Relaxed structures: amorphous SiO2/HfO2 with an oxide layer of 50% B and 50% W

Each slab has the added oxide between SiO2 below and HfO2 above. Learned potentials melted, quenched and relaxed it. DFT then relaxed only its middle, for up to 12 steps.

A slab (B4Hf24O114Si24W4), relaxed in r2SCAN:
170
Lattice="10.5 0 0 0 10.5 0 0 0 30" pbc="T T F"
O 9.397 2.346 5.323
O 8.346 4.826 5.33
O 0.727 4.237 5.356
Si 9.644 3.925 5.725
O 1.41 1.772 5.793
O 10.32 10.194 5.814
O 6.551 6.678 5.936
O 3.377 3.662 6
Si 10.37 1.303 6.109
Si 1.814 3.294 6.203
O 2.364 9.515 6.318
Si 7.235 5.285 6.447
O 4.699 8.564 6.542
O 6.019 4.172 6.591
Si 0.819 9.331 6.769
O 4.219 6.012 6.861
Si 5.361 7.169 6.928
Si 4.443 4.417 6.984
O 0.429 7.787 7.097
O 9.6 4.135 7.312
Si 3.451 9.07 7.446
O 9.992 1.498 7.691
O 1.483 3.366 7.801
O 7.773 5.666 7.956
O 2.749 7.837 8.284
O 0.869 9.965 8.269
Si 0.24 4.218 8.43
Si 1.226 7.245 8.445
O 4.053 10.207 8.449
O 4.112 3.984 8.509
O 0.948 5.666 8.542
O 5.928 7.349 8.456
Si 10.428 0.563 8.944
Si 7.103 6.481 9.163
O 6.443 0.61 9.519
Si 5.197 10.251 9.596
O 9.903 3.759 9.733
O 9.215 10.396 9.725
O 8.099 7.523 9.882
O 0.74 7.823 9.885
O 0.854 1.337 10.027
Si 3.614 4.202 10.014
O 2.149 3.573 10.338
O 6.569 5.43 10.28
O 3.551 5.775 10.465
O 4.823 9.379 10.878
O 4.593 3.389 11.013
Si 1.393 2.384 11.13
Si 8.669 0.323 11.189
O 8.378 1.937 11.168
Si 9.302 3.294 11.179
Si 0.696 7.805 11.491
Si 8.179 7.959 11.453
O 7.756 9.527 11.599
O 8.524 4.538 11.821
Si 7.117 5.332 11.826
O 0.164 2.982 12.008
Si 3.17 6.244 11.995
O 9.671 7.681 11.983
O 1.591 6.586 12.062
O 2.34 1.647 12.193
O 1.172 9.209 12.176
O 9.835 0.236 12.343
O 7.269 6.889 12.268
O 3.949 7.582 12.457
Si 4.642 9.041 12.476
Si 4.689 3.813 12.581
O 6.121 4.503 12.765
O 3.544 4.942 12.909
B 0.333 10.024 12.886
O 3.834 10.29 13.093
Si 3.377 1.292 13.372
O 4.496 2.455 13.44
O 5.942 8.984 13.398
O 0.547 10.172 14.261
B 6.399 9.335 14.645
O 2.651 1.25 14.832
O 6.979 0.041 14.859
O 6.974 5.725 14.991
O 0.796 2.927 15.328
O 6.938 2.818 15.377
B 9.896 2.958 15.439
W 0.916 1.038 15.455
O 9.49 1.601 15.501
O 9.177 4.053 15.469
O 6.228 8.392 15.641
O 2.614 8.85 15.896
W 7.391 4.557 16.147
W 7.199 1.25 16.384
B 5.379 8.178 16.642
O 4.579 7.01 16.777
O 5.533 1.127 17.018
O 1.155 0.56 17.103
O 5.863 4.505 17.276
W 2.965 8.004 17.343
O 7.979 10.312 17.32
O 8.323 5.515 17.398
O 1.713 6.748 17.435
O 4.96 9.094 17.571
O 7.974 2.272 17.717
O 2.692 9.335 18.69
Hf 4.861 0.286 18.812
Hf 4.924 5.45 18.762
O 3.103 4.417 18.939
Hf 8.606 0.562 19.088
O 3.245 1.469 19.113
O 10.322 1.785 19.132
O 10.344 4.552 19.128
O 10.234 9.789 19.103
O 6.628 6.605 19.225
O 3.473 6.944 19.179
Hf 8.655 5.755 19.341
O 10.238 7.04 19.264
Hf 1.386 0.43 19.416
Hf 1.501 5.682 19.426
O 6.557 1.073 19.472
O 5.272 4.084 20.179
O 4.997 9.378 20.289
O 8.144 9.384 20.338
O 8.239 4.11 20.446
Hf 3.252 3.028 20.548
Hf 10.228 3.127 20.604
Hf 10.101 8.451 20.622
Hf 6.689 2.708 20.704
Hf 6.607 8.047 20.679
Hf 3.223 8.275 20.698
O 1.541 4.206 20.899
O 1.491 9.504 20.898
O 1.505 1.72 21.055
O 8.545 1.672 21.068
O 1.575 6.936 21.071
O 8.446 6.971 21.132
O 4.861 1.793 21.196
O 4.899 7.008 21.24
O 3.208 2.881 22.764
O 6.708 2.883 22.765
O 10.202 2.885 22.767
O 3.207 8.133 22.776
O 6.708 8.135 22.778
O 10.2 8.136 22.779
O 3.209 0.354 22.962
O 6.71 0.354 22.965
O 10.209 0.356 22.965
O 3.21 5.607 22.968
O 6.711 5.608 22.97
O 10.21 5.609 22.972
Hf 1.459 1.47 23.248
Hf 4.961 1.469 23.248
Hf 8.459 1.472 23.25
Hf 1.459 6.722 23.262
Hf 4.962 6.721 23.261
Hf 8.459 6.725 23.265
Hf 3.21 4.132 24.351
Hf 6.711 4.132 24.353
Hf 10.21 4.133 24.354
Hf 3.209 9.388 24.357
Hf 6.71 9.387 24.359
Hf 10.208 9.389 24.36
O 1.458 2.839 24.718
O 4.959 2.838 24.72
O 8.458 2.84 24.725
O 1.457 8.093 24.732
O 4.958 8.092 24.733
O 8.457 8.093 24.74
O 1.46 0.035 24.779
O 4.958 0.034 24.78
O 8.46 0.036 24.782
O 1.463 5.28 24.785
O 4.96 5.279 24.783
O 8.461 5.281 24.786

A slab (B4Hf24O114Si24W4), relaxed in r2SCAN:
170
Lattice="10.5 0 0 0 10.5 0 0 0 30" pbc="T T F"
O 9.19 0.723 5.389
O 6.332 1.3 5.369
O 3.861 0.31 5.532
O 1.359 10.039 5.615
O 3.289 8.157 5.796
O 3.444 5.372 5.948
Si 7.74 1.018 6.143
Si 4.929 1.329 6.222
Si 2.856 9.693 6.178
Si 10.483 0.13 6.261
O 4.402 2.863 6.303
Si 3.821 6.833 6.575
O 5.456 6.79 6.592
O 1.947 3.514 6.948
Si 3.469 4.04 6.898
O 7.414 4.981 6.862
O 7.447 10.14 6.925
O 8.003 7.577 6.958
O 0.426 1.409 7.131
O 7.867 2.301 7.13
O 9.841 3.925 7.096
O 9.927 9.384 7.134
Si 6.879 6.454 7.287
Si 0.567 2.962 7.522
Si 8.284 3.799 7.557
Si 8.409 9.022 7.563
O 5.157 0.792 7.756
O 3.045 9.826 7.808
O 3.082 6.84 8.053
O 3.98 4.497 8.403
O 5.314 8.679 8.576
Si 4.472 10.071 8.582
O 6.716 6.516 8.906
O 0.556 2.949 9.14
O 8.104 3.951 9.149
Si 3.468 5.804 9.225
O 8.279 9.181 9.155
Si 5.735 7.548 9.686
O 2.312 1.242 10.01
O 2.224 5.296 10.057
O 4.512 6.602 10.194
O 4.423 10.414 10.162
Si 1.006 2.083 10.41
Si 7.658 3.829 10.699
Si 7.967 9.009 10.723
O 6.514 8.29 10.888
O 10.427 1.026 10.995
O 6.067 3.569 10.973
Si 3.392 0.735 11.095
O 8.389 2.513 11.217
Si 1.589 4.743 11.417
O 0.086 5.286 11.363
O 9.066 8.082 11.447
O 1.474 3.137 11.546
O 8.032 10.441 11.465
O 8.101 5.017 11.728
Si 9.019 1.173 11.789
O 4.099 2.021 11.784
O 2.643 10.275 12.155
Si 5.352 2.915 12.273
O 2.418 7.611 12.305
Si 9.504 5.175 12.546
O 2.491 5.261 12.648
B 3.006 6.512 12.885
Si 9.581 8.08 12.977
Si 2.018 9.032 12.982
O 0.384 9.024 13.065
O 6.246 1.837 13.188
O 9.239 1.348 13.381
O 9.753 6.528 13.406
O 9.867 3.935 13.53
O 5.173 3.966 13.527
O 4.063 6.626 13.707
O 8.409 8.607 14.013
Si 9.44 2.614 14.377
O 7.145 6.306 14.382
O 2.616 9.046 14.469
W 5.751 2.373 14.93
Hf 5.278 5.794 14.943
O 4.144 1.865 15.083
O 8.078 3.065 15.138
O 1.457 0.297 15.491
O 0.009 2.158 15.507
W 7.844 7.663 15.535
B 2.403 9.788 15.607
O 5.836 7.588 15.847
O 5.828 3.992 15.969
B 0.524 1.031 16.122
O 6.55 1.207 16.067
O 9.605 7.636 16.131
O 7.494 9.21 16.518
O 8.076 5.947 16.706
O 4.019 6.148 16.747
O 3.119 9.49 16.69
Hf 7.715 4 16.954
O 1.401 5.591 17.101
Hf 4.571 8.207 17.338
O 0.041 0.689 17.379
Hf 10.057 6.341 17.641
Hf 7.09 0.276 17.803
O 9.648 4.17 17.807
O 8.34 2.016 18.102
O 3.468 3.836 18.095
W 2.887 5.533 18.184
O 5.146 10.117 18.226
O 0.416 8.021 18.427
O 6.695 4.332 18.588
O 3.263 7.453 18.727
O 5.938 7.7 18.702
B 4.754 0.791 18.836
O 5.763 1.731 18.771
O 1.215 2.668 18.918
Hf 10.33 9.873 18.897
W 9.91 2.649 18.985
O 8.292 9.647 19.026
O 8.883 6.357 19.345
O 3.656 1.183 19.509
O 1.574 5.846 19.604
Hf 4.661 3.345 19.825
O 4.26 5.386 19.801
O 1.558 10.021 19.855
O 10.109 1.156 20.099
Hf 7.689 4.791 20.223
Hf 1.462 7.739 20.293
Hf 8.004 7.968 20.344
O 9.52 3.661 20.437
Hf 4.89 7.292 20.388
Hf 1.853 1.47 20.469
O 6.705 6.314 20.828
O 10.001 8.562 20.813
O 2.974 3.149 20.914
O 6.346 3.511 20.938
O 3.185 8.357 20.992
O 6.338 8.805 20.966
O 1.251 2.103 22.539
O 4.747 2.103 22.541
O 8.25 2.103 22.54
O 1.251 7.354 22.543
O 4.748 7.353 22.544
O 8.247 7.354 22.544
O 1.248 4.624 22.732
O 4.749 4.625 22.736
O 8.249 4.625 22.735
O 1.248 9.874 22.734
O 4.752 9.877 22.733
O 8.248 9.874 22.737
Hf 2.998 3.507 23.024
Hf 6.498 3.508 23.025
Hf 9.999 3.507 23.024
Hf 3 8.757 23.027
Hf 6.497 8.756 23.03
Hf 9.999 8.757 23.029
Hf 1.249 0.842 24.12
Hf 4.75 0.842 24.122
Hf 8.249 0.84 24.123
Hf 1.249 6.09 24.122
Hf 4.748 6.091 24.125
Hf 8.249 6.091 24.123
O 2.997 2.131 24.497
O 6.5 2.125 24.492
O 9.999 2.127 24.493
O 2.999 7.381 24.5
O 6.496 7.376 24.5
O 9.999 7.378 24.497
O 2.996 4.939 24.551
O 6.5 4.936 24.554
O 9.999 4.937 24.552
O 3 10.191 24.55
O 6.498 10.185 24.559
O 10 10.187 24.555

A slab (B4Hf24O114Si24W4), relaxed in r2SCAN:
170
Lattice="10.5 0 0 0 10.5 0 0 0 30" pbc="T T F"
O 3.067 4.83 5.401
O 5.625 4.54 5.521
O 4.667 7.1 5.469
O 2.52 8.545 5.596
O 5.421 1.825 5.782
O 1.335 2.779 5.81
Si 4.436 5.567 5.915
O 0.04 7.7 5.931
O 4.965 9.688 5.913
O 0.708 10.421 5.853
O 9.241 5.176 6.041
Si 4.02 8.399 6.205
O 3.071 0.876 6.302
O 7.597 3.036 6.28
Si 1.106 8.886 6.313
Si 1.522 1.25 6.416
Si 5.995 3.208 6.386
Si 2.011 4.146 6.443
Si 4.64 0.647 6.547
Si 10.241 6.297 6.709
O 1.077 5.396 6.897
Si 8.636 4.002 7.011
O 4.352 5.691 7.536
O 9.753 3.099 7.752
O 2.792 3.655 7.796
O 3.855 8.33 7.835
O 5.402 3.393 7.91
O 1.316 8.785 7.94
O 1.115 1.322 7.961
O 5.012 0.699 8.131
O 9.558 6.74 8.128
O 7.817 4.798 8.167
Si 4.153 4.334 8.395
Si 10.461 2.067 8.769
Si 2.661 8.774 8.857
Si 8.626 5.834 9.097
O 3.015 10.206 9.498
Si 4.396 0.542 9.603
O 9.572 0.919 9.557
O 4.175 4.769 9.939
O 0.733 2.875 9.953
O 9.547 4.923 10.055
O 7.734 6.786 10.052
O 2.298 7.77 10.065
O 4.049 1.99 10.249
O 5.368 10.265 10.653
O 0.397 9.427 10.83
Si 9.896 0.199 11.004
Si 1.177 8.063 11.216
O 0.255 6.762 11.408
Si 4.584 5.095 11.476
Si 0.768 2.748 11.562
Si 9.953 5.374 11.552
Si 7.395 6.564 11.639
O 6.046 5.714 11.681
Si 3.788 2.304 11.834
O 8.624 10.107 11.775
O 10.484 1.385 11.954
O 2.252 2.618 12.133
O 3.567 6.198 12.082
O 4.579 3.658 12.244
O 0.199 4.12 12.229
O 8.58 5.698 12.34
Si 5.091 10.173 12.268
O 7.291 7.96 12.41
O 4.169 0.956 12.643
O 1.952 8.246 12.617
O 4.468 8.723 12.613
Si 3.39 7.572 12.944
Si 7.77 9.414 12.944
O 6.444 10.312 13.116
O 8.457 9.287 14.41
O 3.392 7.12 14.487
O 0.503 6.286 14.802
O 8.211 6.533 15.107
O 9.303 3.862 15.266
O 4.806 1.037 15.464
O 6.352 3.994 15.698
W 9.6 5.633 15.811
Hf 2.296 6.173 15.79
Hf 8.225 8.39 16.127
O 3.561 4.646 16.262
O 2.965 9.674 16.373
B 8.977 3.444 16.583
O 1.002 4.834 16.741
B 1.838 8.988 16.741
W 3.767 0.812 16.789
O 2.245 1.86 16.811
O 0.635 9.602 16.762
W 5.345 4.326 17.016
O 6.385 8.477 16.992
O 8.954 2.218 17.084
O 9.483 7.013 17.141
O 2.035 7.647 17.119
O 8.888 4.595 17.351
O 5.45 6.124 17.372
O 4.47 2.716 17.564
O 8.932 9.339 17.748
Hf 2.163 3.631 17.794
B 10.335 9.642 17.959
O 4.658 0.368 18.304
W 5.807 7.657 18.511
O 6.376 3.947 18.579
O 10.487 0.379 18.778
O 3.091 5.122 18.891
O 4.078 7.836 18.897
O 0.391 8.601 18.912
Hf 9.296 2.047 19.049
O 7.365 1.259 19.15
O 0.579 3.237 19.058
O 7.282 6.534 19.074
O 0.352 6.125 19.326
Hf 9.226 7.345 19.321
Hf 5.475 2.006 19.413
Hf 2.103 7.314 19.484
O 6.453 8.872 19.671
O 3.328 2.538 19.77
O 8.835 3.644 20.307
Hf 7.079 4.897 20.51
B 2.268 2.314 20.628
Hf 0.154 4.624 20.636
O 9.049 8.885 20.627
Hf 0.407 9.959 20.64
Hf 3.764 4.587 20.737
Hf 7.432 10.337 20.659
O 1.938 8.718 20.804
O 5.558 3.497 20.853
O 5.388 6.022 20.929
O 5.679 0.826 21.04
O 9.163 0.95 21.018
O 1.753 1.11 20.971
O 8.954 6.072 21.01
O 2.166 6.058 21.09
O 1.902 3.502 21.244
O 0.256 4.962 22.73
O 3.753 4.96 22.732
O 7.253 4.961 22.73
O 0.255 10.212 22.728
O 3.753 10.211 22.73
O 7.255 10.211 22.727
O 0.256 2.239 22.923
O 3.755 2.238 22.924
O 7.254 2.238 22.922
O 0.256 7.489 22.924
O 3.755 7.487 22.927
O 7.256 7.488 22.923
Hf 2.005 1.125 23.213
Hf 5.504 1.125 23.212
Hf 9.005 1.126 23.212
Hf 2.004 6.375 23.215
Hf 5.505 6.374 23.215
Hf 9.005 6.375 23.214
Hf 0.256 3.71 24.313
Hf 3.755 3.71 24.314
Hf 7.255 3.71 24.313
Hf 0.255 8.962 24.313
Hf 3.756 8.961 24.314
Hf 7.256 8.961 24.311
O 2.006 2.563 24.738
O 5.505 2.565 24.738
O 9.004 2.563 24.736
O 2.002 5.005 24.69
O 5.504 5.006 24.689
O 9.005 5.004 24.686
O 2.005 7.814 24.739
O 5.506 7.816 24.737
O 9.005 7.814 24.738
O 2.003 10.256 24.687
O 5.506 10.256 24.686
O 9.003 10.255 24.684

A slab (B4Hf24O114Si24W4), relaxed in r2SCAN:
170
Lattice="10.5 0 0 0 10.5 0 0 0 30" pbc="T T F"
O 4.816 9.271 5.388
O 5.303 1.534 5.514
O 2.946 6.941 5.611
O 7.318 10.379 5.599
O 1.127 8.597 5.702
O 5.71 4.229 5.815
Si 5.718 0.02 5.962
O 1.994 0.681 6.032
O 5.503 6.865 6.096
Si 4.252 7.87 6.104
O 0.053 6.23 6.178
O 7.854 5.862 6.314
Si 1.434 7.113 6.297
O 9.991 10.393 6.305
Si 5.011 2.874 6.396
O 3.381 3.003 6.362
O 0.699 2.908 6.472
Si 1.025 9.971 6.53
Si 8.499 0.38 6.611
O 8.59 2.023 6.589
Si 6.28 5.552 6.603
Si 2.096 2.129 6.787
Si 9.253 5.872 7.146
Si 9.8 2.844 7.319
O 5.594 0.103 7.585
O 3.852 8.416 7.571
O 9.397 4.352 7.685
O 5.571 2.79 7.941
O 1.685 7.072 7.917
O 1.512 9.627 8.061
O 8.112 10.235 8.054
O 6.005 5.307 8.203
O 2.183 1.842 8.392
O 9.069 6.907 8.41
Si 2.499 8.381 8.452
O 10.091 1.973 8.655
Si 6.66 10.375 8.767
Si 5.738 3.947 9.08
Si 0.993 2.045 9.47
O 6.166 9.098 9.645
O 6.913 1.066 9.851
O 4.304 4.033 9.884
Si 9.143 6.957 10.029
O 2.917 8.248 9.96
O 0.987 3.526 10.185
O 6.849 3.52 10.171
O 9.633 5.495 10.403
O 0.957 0.822 10.5
O 10.308 7.94 10.634
O 7.658 7.259 10.696
Si 7.808 2.059 10.815
O 9.062 3.103 11.002
Si 10.235 4.165 11.037
Si 6.353 8.211 10.973
O 2.965 5.781 11.243
Si 3.708 4.359 11.335
Si 3.28 7.37 11.252
O 8.893 0.804 11.421
O 4.915 7.513 11.398
Si 10.461 0.676 11.792
O 2.861 3.225 12.101
Si 0.515 8.213 12.097
O 6.969 2.209 12.327
O 5.031 4.59 12.339
O 2.129 7.936 12.259
O 6.683 9.075 12.311
O 0.23 9.741 12.467
O 0.112 4.563 12.557
O 0.71 1.716 12.828
W 6.459 3.753 13.095
O 10.243 7.318 13.201
Si 2.154 2.292 13.252
O 7.811 4.907 13.377
O 3.295 1.168 13.592
Si 6.639 9.737 13.749
O 5.508 0.364 13.853
Hf 9.658 5.602 13.926
O 8.207 9.987 14.194
B 4.309 0.793 14.414
O 1.906 3.101 14.624
O 5.933 3.265 14.643
O 3.543 8.68 15.04
O 6.307 8.668 14.987
B 1.496 4.305 15.107
O 0.192 4.668 15.284
O 8.754 7.059 15.377
O 2.492 5.162 15.497
O 4.982 6.357 15.479
W 9.009 8.833 15.459
O 0.17 9.149 15.504
O 9.244 1.882 15.741
O 4.2 0.826 15.782
W 4.825 8.065 15.947
O 7.878 4.14 16.742
Hf 3.747 5.255 16.923
W 8.237 2.4 17.004
O 6.888 1.163 17.109
O 8.434 9.333 17.1
O 4.663 3.138 17.363
O 3.742 7.255 17.428
O 5.362 9.286 17.582
Hf 4.659 0.935 17.651
O 5.665 5.205 17.859
B 5.613 3.848 18.019
O 2.57 4.714 18.448
Hf 7.748 5.511 18.422
O 9.701 5.743 18.399
O 2.994 10.253 18.383
O 9.261 2.414 18.525
O 7.153 7.436 18.701
Hf 7.218 9.576 18.691
O 6.545 3.331 18.886
Hf 3.559 8.309 19.142
O 5.999 0.667 19.353
O 1.875 7.432 19.483
O 9.191 10.449 19.535
O 3.748 1.973 19.596
Hf 0.257 6.426 19.841
O 9.759 8.166 19.916
B 10.046 9.455 20.01
Hf 2.556 3.732 20.084
Hf 2.483 0.518 20.163
O 1.128 2.146 20.249
O 4.783 7.184 20.162
Hf 9.593 1.758 20.387
O 7.623 5.462 20.413
Hf 5.886 2.317 20.532
Hf 6.582 7.226 20.721
O 7.336 9.126 20.669
O 0.693 9.954 20.653
O 4.41 4.01 20.828
O 0.853 4.717 20.766
O 3.905 9.728 20.75
O 7.818 2.394 20.947
O 2.506 0.703 22.368
O 6.001 0.7 22.37
O 9.506 0.699 22.374
O 6.003 5.949 22.379
O 9.503 5.949 22.379
O 2.508 5.953 22.376
O 2.5 3.426 22.571
O 6.002 3.425 22.57
O 9.506 3.422 22.57
O 2.501 8.678 22.574
O 6.004 8.672 22.569
O 9.503 8.673 22.565
Hf 0.753 4.538 22.863
Hf 4.252 4.54 22.864
Hf 7.755 4.539 22.861
Hf 0.752 9.789 22.855
Hf 4.254 9.787 22.856
Hf 7.752 9.788 22.855
Hf 2.502 1.95 23.956
Hf 6.001 1.952 23.954
Hf 9.503 1.953 23.957
Hf 2.502 7.203 23.96
Hf 6.004 7.201 23.961
Hf 9.503 7.205 23.958
O 0.76 0.657 24.329
O 4.254 0.657 24.328
O 7.746 0.66 24.326
O 0.759 5.91 24.332
O 4.253 5.907 24.338
O 7.755 5.909 24.334
O 0.751 3.097 24.389
O 4.249 3.097 24.384
O 7.754 3.099 24.381
O 4.254 8.347 24.382
O 0.749 8.35 24.383
O 7.754 8.351 24.382

A slab (B4Hf24O114Si24W4), relaxed in r2SCAN:
170
Lattice="10.5 0 0 0 10.5 0 0 0 30" pbc="T T F"
O 3.835 1.949 5.462
O 5.42 7.312 5.46
O 4.566 9.791 5.544
O 7.179 9.641 5.622
O 4.214 4.76 5.709
O 2.009 0.063 5.895
O 2.869 7.014 6
O 0.617 8.298 5.952
Si 5.799 8.831 6.027
O 9.753 10.49 5.954
Si 3.579 0.453 6.105
O 0.619 5.64 6.088
Si 4.319 6.324 6.204
O 7.817 1.751 6.311
Si 3.627 3.347 6.308
Si 8.202 0.136 6.434
Si 0.658 9.84 6.45
O 2.006 3.444 6.485
Si 1.352 7.005 6.548
O 9.778 3.491 6.596
Si 0.667 4.243 6.918
Si 8.435 2.931 7.296
O 5.976 8.555 7.62
O 3.978 0.544 7.683
O 4.425 3.103 7.703
O 7.401 4.099 7.819
O 4.625 6.351 7.807
O 8.092 10.269 8.028
O 0.725 9.852 8.059
O 1.272 7.04 8.182
Si 4.677 1.736 8.542
O 0.771 4.534 8.517
O 9.22 5.993 8.62
Si 5.634 7.336 8.633
O 8.822 2.155 8.663
O 6.238 1.427 8.866
Si 7.869 5.147 8.987
Si 0.287 6.001 8.963
Si 7.788 0.97 9.077
O 6.863 6.361 9.082
Si 1.225 10.09 9.625
O 1.43 1.23 9.843
O 4.907 7.957 9.92
O 4.14 2.199 10.047
O 2.558 9.176 9.983
O 7.949 4.23 10.315
O 0.525 6.091 10.527
O 8.044 0.468 10.562
O 0.116 9.518 10.69
Si 3.535 8.122 10.787
Si 1.208 2.464 10.947
O 10.177 2.935 10.878
O 2.06 3.923 10.948
O 2.969 6.587 11.028
Si 1.812 5.497 11.352
Si 4.762 2.532 11.535
Si 8.838 3.557 11.501
O 5.83 1.365 11.719
O 5.463 3.98 11.908
Si 7.334 0.887 11.958
O 4.056 8.774 12.189
Si 0.02 9.021 12.242
O 8.083 2.352 12.332
O 1.443 1.718 12.363
O 9.185 4.866 12.384
O 9.741 7.569 12.372
O 3.675 2.349 12.704
O 5.561 6.53 12.673
O 1.172 5.64 12.847
O 7.079 9.985 12.751
Si 10.11 6.071 12.901
O 1.461 8.807 12.895
B 2.653 1.444 12.956
O 9.679 10.155 13.074
Si 5.647 5.024 13.162
Hf 5.857 8.478 13.223
O 2.849 0.404 13.739
O 7.005 4.928 14.127
W 2.915 8.946 14.18
O 4.477 4.479 14.263
O 3.01 7.239 14.335
B 9.272 10.321 14.365
O 9.63 6.132 14.499
O 8.399 0.891 14.641
O 7.109 7.479 14.609
O 4.744 9.203 14.614
O 9.64 3.276 14.784
W 8.041 6.137 15.331
O 6.271 2.551 15.418
O 9.664 9.539 15.389
W 8.303 2.526 15.51
W 4.656 3.316 15.679
O 2.071 9.36 15.749
O 3.49 2.049 16.146
O 7.964 4.522 16.472
O 0.963 6.999 16.451
O 2.324 4.925 16.621
O 8.522 7.128 16.764
Hf 0.389 8.874 16.762
O 8.866 1.904 17.044
B 1.697 6.048 17.041
O 4.767 4.271 17.12
O 4.417 10.023 17.768
O 1.053 10.441 17.892
Hf 2.911 0.882 17.961
O 1.517 2.701 18.343
O 7.827 9.824 18.305
O 6.723 2.851 18.432
O 6.676 6.334 18.395
Hf 2.827 4.219 18.506
O 1.832 6.136 18.47
Hf 7.852 4.591 18.622
Hf 8.087 7.913 18.738
O 10.184 8.363 18.781
B 3.999 9.22 18.811
Hf 8.056 1.175 18.945
O 3.926 2.321 18.989
O 4.447 8.006 19.229
O 9.148 3.233 19.315
O 9.184 6.041 19.319
O 2.917 9.844 19.431
O 4.313 4.813 19.79
O 9.769 0.782 19.881
Hf 0.854 9.851 19.939
Hf 0.387 2.613 20.018
Hf 5.526 2.932 20.042
Hf 0.513 6.397 19.981
Hf 5.481 6.524 20.005
O 1.403 4.505 20.357
O 6.798 4.603 20.431
O 1.679 1.133 20.543
O 6.776 1.307 20.467
O 7.072 7.843 20.461
O 1.474 8.019 20.579
O 0.387 2.82 22.145
O 5.632 2.836 22.144
O 0.391 6.323 22.146
O 5.635 6.326 22.144
O 0.384 9.829 22.14
O 5.634 9.823 22.137
O 2.911 2.83 22.343
O 8.161 2.829 22.338
O 2.914 6.327 22.34
O 8.166 6.324 22.333
O 2.911 9.829 22.332
O 8.158 9.825 22.343
Hf 1.796 1.077 22.626
Hf 7.048 1.078 22.625
Hf 1.798 4.578 22.631
Hf 7.045 4.578 22.629
Hf 1.798 8.078 22.623
Hf 7.047 8.073 22.625
Hf 4.382 2.829 23.73
Hf 9.632 2.825 23.727
Hf 4.383 6.328 23.729
Hf 9.631 6.324 23.727
Hf 4.382 9.827 23.72
Hf 9.634 9.825 23.725
O 0.425 1.073 24.099
O 5.674 1.079 24.092
O 0.425 4.573 24.101
O 5.676 4.581 24.104
O 0.425 8.08 24.093
O 5.675 8.078 24.096
O 3.235 1.076 24.151
O 8.485 1.078 24.153
O 3.234 4.581 24.16
O 8.484 4.578 24.155
O 3.235 8.082 24.15
O 8.485 8.071 24.153
